Relaxed structures: I41/amd TiO2(112) on C2/m As2Te3(001)

3 cells of TiO2(112) on 3 of As2Te3(001), with [1-31] along [1-10]; the film is strained by +2.4% and −1.5% in the plane and −0.3% along its normal. The learned potential PET-MAD placed the film on the substrate, for up to three pairs of terminations. DFT then relaxed up to 6 Å on each side of the interface, with the rest of the substrate held and the rest of the film rigid, and the same atoms of each slab alone.

The strained slab of I41/amd TiO2(112) alone (96 O and 48 Ti atoms), relaxed in r2SCAN+rVV10:
144
Lattice="2.0108 7.3267 0 -12.0649 0 0 0 0 32" pbc="T T F"
O -5.752 1.228 6.944
O -1.06 3.67 6.944
O -8.434 6.112 6.944
O -0.763 0.681 6.951
O -8.136 3.124 6.951
O -3.444 5.566 6.95
Ti -7.264 1.843 7.894
Ti -0.465 2.269 7.924
Ti -2.572 4.285 7.894
Ti -7.838 4.711 7.924
Ti -9.945 6.727 7.894
Ti -3.146 7.153 7.924
O -6.609 0.037 8.917
O -11.319 0.705 8.898
O -1.917 2.479 8.918
O -6.627 3.147 8.898
O -9.29 4.921 8.918
O -1.935 5.59 8.898
O -3.9 0.703 9.199
O -8.71 1.32 9.176
O 0.792 3.145 9.199
O -4.018 3.762 9.175
O -6.581 5.587 9.199
O 0.674 6.205 9.176
Ti -10.347 1.707 10.186
Ti -3.309 2.264 10.214
Ti -5.655 4.149 10.186
Ti -10.682 4.706 10.214
Ti -0.963 6.592 10.186
Ti -5.99 7.149 10.214
O -2.341 0.749 11.139
O -9.714 3.192 11.139
O -5.022 5.634 11.139
O -9.598 0.132 11.168
O -4.905 2.574 11.168
O -0.214 5.016 11.168
O 0.349 1.352 11.546
O -7.024 3.795 11.546
O -2.332 6.237 11.547
O -6.932 0.723 11.572
O -2.24 3.165 11.572
O -9.613 5.607 11.572
Ti -1.332 1.644 12.5
Ti -6.244 2.269 12.52
Ti -8.705 4.086 12.5
Ti -1.552 4.711 12.52
Ti -4.013 6.529 12.5
Ti -8.925 7.153 12.52
O -0.533 0.115 13.479
O -5.351 0.728 13.456
O -7.906 2.558 13.479
O -0.66 3.17 13.456
O -3.214 5 13.479
O -8.033 5.613 13.456
O -9.906 0.696 13.894
O -2.661 1.306 13.868
O -5.214 3.138 13.894
O -10.034 3.748 13.868
O -0.522 5.58 13.894
O -5.342 6.191 13.868
Ti -4.322 1.597 14.826
Ti -9.234 2.222 14.847
Ti 0.37 4.039 14.826
Ti -4.542 4.664 14.847
Ti -7.003 6.482 14.826
Ti 0.15 7.106 14.847
O -3.524 0.068 15.805
O -8.342 0.681 15.782
O -10.897 2.511 15.805
O -3.65 3.123 15.782
O -6.205 4.953 15.805
O 1.042 5.566 15.782
O -0.832 0.649 16.221
O -5.652 1.259 16.194
O -8.205 3.091 16.221
O -0.96 3.701 16.194
O -3.513 5.533 16.221
O -8.333 6.144 16.194
Ti -7.313 1.55 17.153
Ti -0.16 2.175 17.173
Ti -2.621 3.992 17.153
Ti -7.533 4.617 17.173
Ti -9.994 6.435 17.153
Ti -2.841 7.059 17.173
O -6.514 0.021 18.132
O -11.332 0.634 18.109
O -1.822 2.463 18.132
O -6.64 3.076 18.109
O -9.195 4.906 18.132
O -1.948 5.519 18.109
O -3.822 0.602 18.547
O -8.642 1.212 18.521
O -11.195 3.044 18.547
O -3.95 3.654 18.521
O -6.503 5.486 18.547
O 0.742 6.097 18.521
Ti -10.303 1.503 19.479
Ti -3.15 2.128 19.5
Ti -5.611 3.945 19.479
Ti -10.523 4.57 19.5
Ti -0.919 6.388 19.479
Ti -5.831 7.012 19.5
O -2.242 0.614 20.424
O -4.834 2.426 20.449
O -9.615 3.056 20.424
O -0.142 4.868 20.449
O -4.923 5.499 20.424
O -7.515 7.31 20.449
O -11.635 1.207 20.832
O -6.943 3.65 20.832
O -2.251 6.092 20.832
O -6.843 0.582 20.861
O -2.151 3.025 20.861
O -9.524 5.467 20.861
Ti -1.165 1.53 21.779
Ti -6.223 2.071 21.808
Ti -8.538 3.972 21.779
Ti -1.531 4.513 21.808
Ti -3.846 6.414 21.779
Ti -8.904 6.955 21.808
O -5.25 0.636 22.773
O -7.856 2.439 22.796
O -0.558 3.078 22.773
O -3.164 4.881 22.796
O -7.931 5.52 22.773
O 1.528 7.323 22.796
O -9.949 0.61 23.124
O -2.535 1.312 23.103
O -5.257 3.053 23.124
O -9.908 3.754 23.103
O -0.565 5.495 23.124
O -5.216 6.196 23.103
Ti -4.012 1.531 24.06
Ti -9.308 1.939 24.094
Ti 0.68 3.973 24.06
Ti -4.616 4.382 24.094
Ti -6.693 6.415 24.06
Ti 0.076 6.824 24.094
O -8.409 0.678 25.045
O -3.717 3.12 25.045
O 0.974 5.562 25.045
O -3.446 0.12 25.051
O -10.819 2.562 25.051
O -6.127 5.004 25.051
